Relaxed structures: P63/mmc Pt2B(0001) on P42/nmc ZrO2(001)

5 cells of Pt2B(0001) on 3 of ZrO2(001), with [1-100] along [110]; the film is strained by +4.4% and +0.4% in the plane and −2.0% along its normal. The learned potential PET-MAD placed the film on the substrate, for up to three pairs of terminations. DFT then relaxed up to 6 Å on each side of the interface, with the rest of the substrate held and the rest of the film rigid, and the same atoms of each slab alone.

The interface (15 B, 42 O, 30 Pt and 21 Zr atoms), relaxed in r2SCAN+rVV10:
108
Lattice="3.5958 3.5958 0 -7.1917 3.5958 0 0 0 46.08" pbc="T T F"
O -5.412 3.603 6.876
O -1.817 3.603 6.876
O 1.779 3.604 6.876
Zr -1.815 1.804 7.824
Zr 1.781 1.804 7.824
Zr -1.815 5.4 7.824
O -3.612 1.808 8.761
O -0.016 1.808 8.761
O -3.612 5.404 8.761
O -5.41 3.605 9.493
O -1.814 3.605 9.493
O 1.781 3.605 9.493
Zr -3.615 3.597 10.463
Zr -0.019 3.597 10.463
Zr 3.577 3.597 10.463
O -0.006 1.799 11.469
O -3.602 5.395 11.469
O -0.006 5.395 11.469
O -5.395 3.596 12.073
O -1.799 3.596 12.073
O 1.796 3.596 12.073
Zr -1.798 1.798 13.083
Zr 1.798 1.798 13.083
Zr -1.798 5.394 13.083
O -3.596 1.798 14.124
O 0 1.798 14.124
O -3.596 5.394 14.124
O -5.394 3.596 14.642
O -1.798 3.596 14.642
O 1.798 3.596 14.642
Zr 0 0 15.683
Zr -3.596 3.596 15.683
Zr 0 3.596 15.683
O -3.596 1.798 16.724
O 0 1.798 16.724
O -3.596 5.394 16.724
O -5.394 3.596 17.243
O -1.798 3.596 17.243
O 1.798 3.596 17.243
Zr -1.798 1.798 18.284
Zr 1.798 1.798 18.284
Zr -1.798 5.394 18.284
O -3.594 1.817 19.296
O 0 1.802 19.312
O -3.602 5.377 19.306
O -1.795 3.607 19.845
O -5.41 3.59 19.908
O 1.783 3.598 19.899
Zr -0.011 0.007 20.917
Zr -3.572 3.626 20.871
Zr -0.023 3.574 20.899
O -0.123 1.795 21.894
O -3.631 5.399 21.888
O -0.068 5.405 21.87
O -1.875 3.604 22.467
O 1.749 3.552 22.608
O -5.557 3.65 22.633
Zr -1.906 1.792 23.438
Zr -1.88 5.408 23.444
Zr 1.701 1.805 23.696
O -0.205 2.253 24.38
O -3.578 4.961 24.389
O -0.092 5.409 24.394
Pt -0.722 2.459 26.378
Pt -3.011 4.752 26.384
Pt -0.068 5.423 26.441
Pt 2.026 3.235 26.455
Pt -5.818 3.964 26.452
B -2.423 3.044 27.737
B -0.302 0.812 27.794
B 0.443 3.779 27.836
B -1.744 5.898 27.822
B -4.7 5.191 27.851
Pt -0.773 2.524 29.034
Pt -3.009 4.681 29.041
Pt -3.67 1.842 29.085
Pt 2.078 3.24 29.177
Pt -5.881 3.938 29.172
Pt -0.27 0.882 31.444
Pt -2.428 3.039 31.444
Pt 0.449 3.758 31.444
Pt -4.585 5.197 31.444
Pt -1.708 5.916 31.444
B -0.768 2.538 32.799
B 2.109 3.257 32.799
B -5.802 3.976 32.799
B -2.925 4.695 32.799
B -0.048 5.414 32.799
Pt -0.266 0.882 34.155
Pt -2.423 3.039 34.155
Pt 0.453 3.758 34.155
Pt -4.581 5.197 34.155
Pt -1.704 5.916 34.155
Pt -0.781 2.522 36.473
Pt 2.095 3.241 36.473
Pt -5.815 3.96 36.473
Pt -2.939 4.68 36.473
Pt -0.062 5.399 36.473
B -0.284 0.856 37.904
B -2.441 3.014 37.904
B 0.436 3.733 37.904
B -4.599 5.171 37.904
B -1.722 5.89 37.904
Pt -0.793 2.502 39.187
Pt 2.084 3.222 39.187
Pt -5.827 3.941 39.187
Pt -2.951 4.66 39.187
Pt -0.074 5.379 39.187

The strained slab of P63/mmc Pt2B(0001) alone (15 B and 30 Pt atoms), relaxed in r2SCAN+rVV10:
45
Lattice="3.5958 3.5958 0 -7.1917 3.5958 0 0 0 25.92" pbc="T T F"
Pt -0.824 2.489 6.552
Pt 2.052 3.21 6.552
Pt -5.856 3.932 6.552
Pt -2.978 4.652 6.552
Pt -0.104 5.369 6.552
B -0.331 0.85 7.865
B -2.489 3.009 7.865
B 0.387 3.728 7.864
B -4.646 5.166 7.867
B -1.769 5.886 7.867
Pt -0.825 2.539 9.289
Pt 2.052 3.257 9.289
Pt -5.861 3.974 9.289
Pt -2.984 4.693 9.289
Pt -0.106 5.413 9.289
Pt -0.308 0.893 11.605
Pt -2.465 3.05 11.605
Pt 0.412 3.77 11.605
Pt -4.623 5.208 11.605
Pt -1.746 5.927 11.605
B -0.805 2.549 12.96
B 2.071 3.268 12.96
B -5.839 3.987 12.96
B -2.963 4.707 12.96
B -0.086 5.426 12.96
Pt -0.304 0.893 14.316
Pt -2.461 3.051 14.316
Pt 0.416 3.77 14.316
Pt -4.619 5.208 14.316
Pt -1.742 5.927 14.316
Pt -0.819 2.534 16.634
Pt 2.058 3.253 16.634
Pt -5.853 3.972 16.634
Pt -2.976 4.691 16.634
Pt -0.1 5.41 16.634
B -0.321 0.868 18.065
B -2.479 3.025 18.065
B 0.398 3.744 18.065
B -4.636 5.183 18.065
B -1.76 5.902 18.065
Pt -0.831 2.514 19.348
Pt 2.046 3.233 19.348
Pt -5.865 3.952 19.348
Pt -2.988 4.671 19.348
Pt -0.111 5.39 19.348
